Relaxed surfaces of Si16V16As15Te (P4mm)

Miller indices refer to the conventional cell with roughly a = 4.8 Å, c = 29.9 Å. A slab's termination, or an adsorbate's site, needn't be the most stable one. Unless it was free, the lattice is the bulk crystal's, which may come from another functional.

A (001) slab (15 As, 16 Si, 1 Te and 16 V atoms), relaxed in RPBE with the first 24 atoms held:
48
Lattice="4.8601 0 0 0 4.8601 0 0 0 43.0289" pbc="T T F"
Te 0 0 5.778
As 2.43 2.43 6.182
V 2.43 0 7.171
V 0 2.43 7.171
Si 1.216 1.216 9.043
Si 3.644 1.216 9.043
Si 1.216 3.644 9.043
Si 3.644 3.644 9.043
V 0 0 10.949
V 2.43 2.43 10.952
As 2.43 0 11.956
As 0 2.43 11.956
As 0 0 13.683
As 2.43 2.43 13.684
V 2.43 0 14.681
V 0 2.43 14.681
Si 1.215 1.215 16.585
Si 3.645 1.215 16.585
Si 1.215 3.645 16.585
Si 3.645 3.645 16.585
V 0 0 18.486
V 2.43 2.43 18.485
As 2.43 0 19.486
As 0 2.43 19.486
As 0 0 21.208
As 2.43 2.43 21.208
V 2.43 0 22.212
V 0 2.43 22.212
Si 1.215 1.215 24.115
Si 3.645 1.215 24.115
Si 1.215 3.645 24.115
Si 3.645 3.645 24.115
V 0 0 26.015
V 2.43 2.43 26.016
As 2.43 0 27.019
As 0 2.43 27.019
As 0 0 28.747
As 2.43 2.43 28.747
V 2.43 0 29.743
V 0 2.43 29.743
Si 1.215 1.215 31.648
Si 3.645 1.215 31.648
Si 1.215 3.645 31.648
Si 3.645 3.645 31.648
V 0 0 33.525
V 2.43 2.43 33.525
As 2.43 0 34.515
As 0 2.43 34.515

A (001) slab with H added as an adsorbate (30 As, 1 H, 32 Si, 2 Te and 32 V atoms), relaxed in RPBE with the first 48 atoms held:
97
Lattice="4.8601 4.8601 0 -4.8601 4.8601 0 0 0 43.0289" pbc="T T F"
As 0 2.43 6.008
As -2.43 4.86 6.008
As 2.43 4.86 6.008
As 0 7.29 6.008
V 0 0 6.998
V -2.43 2.43 6.998
V 2.43 2.43 6.998
V 0 4.86 6.998
Si -1.215 1.215 8.875
Si 1.215 1.215 8.875
Si -3.645 3.645 8.875
Si -1.215 3.645 8.875
Si 1.215 3.645 8.875
Si 3.645 3.645 8.875
Si -1.215 6.075 8.875
Si 1.215 6.075 8.875
V 0 2.43 10.779
V -2.43 4.86 10.779
V 2.43 4.86 10.779
V 0 7.29 10.779
As 0 0 11.782
As -2.43 2.43 11.785
As 2.43 2.43 11.785
As 0 4.86 11.782
As 0 2.43 13.512
As -2.43 4.86 13.512
As 2.43 4.86 13.512
As 0 7.29 13.512
V 0 0 14.509
V -2.43 2.43 14.51
V 2.43 2.43 14.51
V 0 4.86 14.509
Si -1.215 1.215 16.414
Si 1.215 1.215 16.414
Si -3.645 3.645 16.414
Si -1.215 3.645 16.414
Si 1.215 3.645 16.414
Si 3.645 3.645 16.414
Si -1.215 6.075 16.414
Si 1.215 6.075 16.414
V 0 2.43 18.314
V -2.43 4.86 18.314
V 2.43 4.86 18.314
V 0 7.29 18.314
As 0 0 19.315
As -2.43 2.43 19.315
As 2.43 2.43 19.315
As 0 4.86 19.315
As 0 2.43 21.033
As -2.43 4.86 21.033
As 2.43 4.86 21.033
As 0 7.29 21.033
V 0 0 22.036
V -2.43 2.43 22.037
V 2.43 2.43 22.036
V 0 4.86 22.036
Si -1.215 1.215 23.939
Si 1.215 1.215 23.938
Si -3.645 3.645 23.939
Si -1.215 3.645 23.939
Si 1.215 3.645 23.938
Si 3.645 3.645 23.938
Si -1.215 6.075 23.938
Si 1.215 6.075 23.939
V 0 2.43 25.838
V -2.43 4.86 25.838
V 2.43 4.86 25.838
V 0 7.29 25.838
As 0 0 26.846
As -2.43 2.43 26.846
As 2.43 2.43 26.848
As 0 4.86 26.846
As 0.002 2.43 28.559
As -2.43 4.862 28.559
As 2.43 4.858 28.559
As -0.002 7.29 28.559
V 0 0 29.552
V -2.43 2.43 29.556
V 2.43 2.43 29.558
V 0 4.86 29.552
Si -1.215 1.215 31.458
Si 1.213 1.213 31.468
Si -3.645 3.645 31.458
Si -1.215 3.645 31.458
Si 1.213 3.647 31.468
Si 3.647 3.647 31.468
Si -1.213 6.073 31.468
Si 1.215 6.076 31.458
V -0.024 2.43 33.335
V -2.43 4.837 33.335
V 2.43 4.884 33.335
V 0.024 7.29 33.335
As -2.43 2.43 34.33
As 2.43 2.43 34.314
Te 0 0 34.771
Te 0 4.86 34.771
H 2.43 2.43 35.85

A (001) slab with H added as an adsorbate (30 As, 1 H, 32 Si, 2 Te and 32 V atoms), relaxed in RPBE with the first 48 atoms held:
97
Lattice="4.8601 4.8601 0 -4.8601 4.8601 0 0 0 43.0289" pbc="T T F"
Te 0 0 5.778
Te 0 4.86 5.778
As -2.43 2.43 6.182
As 2.43 2.43 6.182
V 0 2.43 7.171
V -2.43 4.86 7.171
V 2.43 4.86 7.171
V 0 7.29 7.171
Si -1.216 1.216 9.043
Si 1.216 1.216 9.043
Si -3.644 3.644 9.043
Si -1.216 3.644 9.043
Si 1.216 3.644 9.043
Si 3.644 3.644 9.043
Si -1.216 6.076 9.043
Si 1.216 6.076 9.043
V 0 0 10.949
V 0 4.86 10.949
V -2.43 2.43 10.952
V 2.43 2.43 10.952
As 0 2.43 11.956
As -2.43 4.86 11.956
As 2.43 4.86 11.956
As 0 7.29 11.956
As 0 0 13.683
As -2.43 2.43 13.684
As 2.43 2.43 13.684
As 0 4.86 13.683
V 0 2.43 14.681
V -2.43 4.86 14.681
V 2.43 4.86 14.681
V 0 7.29 14.681
Si -1.215 1.215 16.585
Si 1.215 1.215 16.585
Si -3.645 3.645 16.585
Si -1.215 3.645 16.585
Si 1.215 3.645 16.585
Si 3.645 3.645 16.585
Si -1.215 6.075 16.585
Si 1.215 6.075 16.585
V 0 0 18.486
V -2.43 2.43 18.485
V 2.43 2.43 18.485
V 0 4.86 18.486
As 0 2.43 19.486
As -2.43 4.86 19.486
As 2.43 4.86 19.486
As 0 7.29 19.486
As 0 0 21.205
As -2.43 2.43 21.205
As 2.43 2.43 21.205
As 0 4.86 21.205
V 0 2.43 22.21
V -2.43 4.86 22.209
V 2.43 4.86 22.21
V 0 7.29 22.21
Si -1.215 1.215 24.115
Si 1.215 1.215 24.114
Si -3.645 3.645 24.114
Si -1.215 3.645 24.114
Si 1.215 3.645 24.115
Si 3.645 3.645 24.115
Si -1.215 6.075 24.114
Si 1.215 6.075 24.115
V 0 0 26.017
V -2.43 2.43 26.017
V 2.43 2.43 26.017
V 0 4.86 26.017
As 0 2.43 27.024
As -2.43 4.86 27.023
As 2.43 4.86 27.023
As 0 7.29 27.024
As 0 0 28.74
As -2.43 2.43 28.739
As 2.43 2.43 28.739
As 0 4.86 28.74
V 0 2.43 29.739
V -2.43 4.86 29.732
V 2.43 4.86 29.742
V 0 7.29 29.739
Si -1.214 1.216 31.646
Si 1.213 1.217 31.641
Si -1.213 3.643 31.641
Si 1.214 3.644 31.646
Si -1.213 6.077 31.641
Si 1.214 6.076 31.646
Si -1.214 8.504 31.646
Si 1.213 8.504 31.641
V 2.43 2.448 33.532
V 0.018 4.86 33.532
V 4.842 4.86 33.532
V 2.43 7.272 33.532
As 0 2.43 34.548
As -2.43 4.86 34.513
As 2.43 4.86 34.537
As 0 7.29 34.548
H -2.43 4.86 36.047

A (001) slab with OH added as an adsorbate (30 As, 1 H, 1 O, 32 Si, 2 Te and 32 V atoms), relaxed in RPBE with the first 48 atoms held:
98
Lattice="4.8601 4.8601 0 -4.8601 4.8601 0 0 0 43.0289" pbc="T T F"
As 0 2.43 6.008
As -2.43 4.86 6.008
As 2.43 4.86 6.008
As 0 7.29 6.008
V 0 0 6.998
V -2.43 2.43 6.998
V 2.43 2.43 6.998
V 0 4.86 6.998
Si -1.215 1.215 8.875
Si 1.215 1.215 8.875
Si -3.645 3.645 8.875
Si -1.215 3.645 8.875
Si 1.215 3.645 8.875
Si 3.645 3.645 8.875
Si -1.215 6.075 8.875
Si 1.215 6.075 8.875
V 0 2.43 10.779
V -2.43 4.86 10.779
V 2.43 4.86 10.779
V 0 7.29 10.779
As 0 0 11.782
As -2.43 2.43 11.785
As 2.43 2.43 11.785
As 0 4.86 11.782
As 0 2.43 13.512
As -2.43 4.86 13.512
As 2.43 4.86 13.512
As 0 7.29 13.512
V 0 0 14.509
V -2.43 2.43 14.51
V 2.43 2.43 14.51
V 0 4.86 14.509
Si -1.215 1.215 16.414
Si 1.215 1.215 16.414
Si -3.645 3.645 16.414
Si -1.215 3.645 16.414
Si 1.215 3.645 16.414
Si 3.645 3.645 16.414
Si -1.215 6.075 16.414
Si 1.215 6.075 16.414
V 0 2.43 18.314
V -2.43 4.86 18.314
V 2.43 4.86 18.314
V 0 7.29 18.314
As 0 0 19.315
As -2.43 2.43 19.315
As 2.43 2.43 19.315
As 0 4.86 19.315
As -0.001 2.43 21.034
As -2.431 4.86 21.034
As 2.429 4.86 21.034
As -0.001 7.29 21.034
V 2.429 2.43 22.038
V -0.001 4.86 22.038
V 4.859 4.86 22.038
V 2.429 7.29 22.038
Si 1.213 1.215 23.942
Si -1.217 3.645 23.942
Si 1.213 3.645 23.942
Si 3.643 3.645 23.942
Si -1.217 6.075 23.942
Si 1.213 6.075 23.942
Si 3.643 6.075 23.942
Si 1.213 8.505 23.942
V -0.002 2.43 25.842
V -2.432 4.86 25.842
V 2.428 4.86 25.842
V -0.002 7.29 25.842
As 2.428 2.43 26.852
As -0.002 4.86 26.851
As 4.858 4.86 26.851
As 2.428 7.29 26.851
As -0.001 2.43 28.564
As -2.433 4.862 28.565
As 2.427 4.859 28.565
As -0.005 7.29 28.565
V 2.427 2.43 29.564
V -0.004 4.86 29.558
V 4.856 4.86 29.558
V 2.427 7.29 29.564
Si 1.21 1.213 31.475
Si -1.218 3.645 31.466
Si 1.21 3.647 31.475
Si 3.642 3.647 31.476
Si -1.218 6.073 31.476
Si 1.21 6.075 31.466
Si 3.642 6.075 31.466
Si 1.21 8.505 31.466
V -0.026 2.43 33.344
V -2.434 4.83 33.341
V 2.426 4.89 33.341
V 0.017 7.29 33.345
As 2.424 2.43 34.282
As 2.425 7.29 34.345
Te -0.001 0.002 34.78
Te -0.001 4.858 34.78
O 2.313 2.43 36.141
H -1.64 7.29 36.497

A (001) slab with OH added as an adsorbate (30 As, 1 H, 1 O, 32 Si, 2 Te and 32 V atoms), relaxed in RPBE with the first 48 atoms held:
98
Lattice="4.8601 4.8601 0 -4.8601 4.8601 0 0 0 43.0289" pbc="T T F"
Te 0 0 5.778
Te 0 4.86 5.778
As -2.43 2.43 6.182
As 2.43 2.43 6.182
V 0 2.43 7.171
V -2.43 4.86 7.171
V 2.43 4.86 7.171
V 0 7.29 7.171
Si -1.216 1.216 9.043
Si 1.216 1.216 9.043
Si -3.644 3.644 9.043
Si -1.216 3.644 9.043
Si 1.216 3.644 9.043
Si 3.644 3.644 9.043
Si -1.216 6.076 9.043
Si 1.216 6.076 9.043
V 0 0 10.949
V 0 4.86 10.949
V -2.43 2.43 10.952
V 2.43 2.43 10.952
As 0 2.43 11.956
As -2.43 4.86 11.956
As 2.43 4.86 11.956
As 0 7.29 11.956
As 0 0 13.683
As -2.43 2.43 13.684
As 2.43 2.43 13.684
As 0 4.86 13.683
V 0 2.43 14.681
V -2.43 4.86 14.681
V 2.43 4.86 14.681
V 0 7.29 14.681
Si -1.215 1.215 16.585
Si 1.215 1.215 16.585
Si -3.645 3.645 16.585
Si -1.215 3.645 16.585
Si 1.215 3.645 16.585
Si 3.645 3.645 16.585
Si -1.215 6.075 16.585
Si 1.215 6.075 16.585
V 0 0 18.486
V -2.43 2.43 18.485
V 2.43 2.43 18.485
V 0 4.86 18.486
As 0 2.43 19.486
As -2.43 4.86 19.486
As 2.43 4.86 19.486
As 0 7.29 19.486
As 0 0.001 21.206
As -2.43 2.431 21.206
As 2.43 2.431 21.206
As 0 4.861 21.206
V 0 2.431 22.21
V -2.43 4.861 22.21
V 2.43 4.861 22.21
V 0 7.291 22.21
Si -1.215 1.216 24.113
Si 1.215 1.216 24.112
Si -3.645 3.646 24.113
Si -1.215 3.646 24.112
Si 1.215 3.646 24.113
Si 3.645 3.646 24.112
Si -1.215 6.076 24.113
Si 1.215 6.076 24.112
V 0 0.001 26.014
V -2.43 2.431 26.014
V 2.43 2.432 26.014
V 0 4.862 26.014
As 0 2.432 27.02
As -2.43 4.862 27.02
As 2.43 4.862 27.019
As 0 7.292 27.02
As 0 0.002 28.737
As -2.43 2.432 28.738
As 2.431 2.433 28.737
As 0.001 4.863 28.738
V 0.001 2.432 29.736
V -2.43 4.863 29.729
V 2.431 4.862 29.742
V 0 7.293 29.738
Si -1.213 1.219 31.642
Si 1.214 1.219 31.637
Si -3.645 3.647 31.639
Si -1.214 3.646 31.637
Si 1.214 3.646 31.642
Si -1.215 6.078 31.638
Si 1.213 6.08 31.644
Si -1.213 8.506 31.645
V 2.428 2.451 33.527
V 0.018 4.86 33.523
V 4.844 4.865 33.528
V 2.433 7.273 33.523
As -2.428 4.861 34.463
As 2.43 4.863 34.538
As -0.003 2.436 34.573
As 0.001 7.292 34.553
O -2.485 4.918 36.31
H -1.818 4.293 36.649
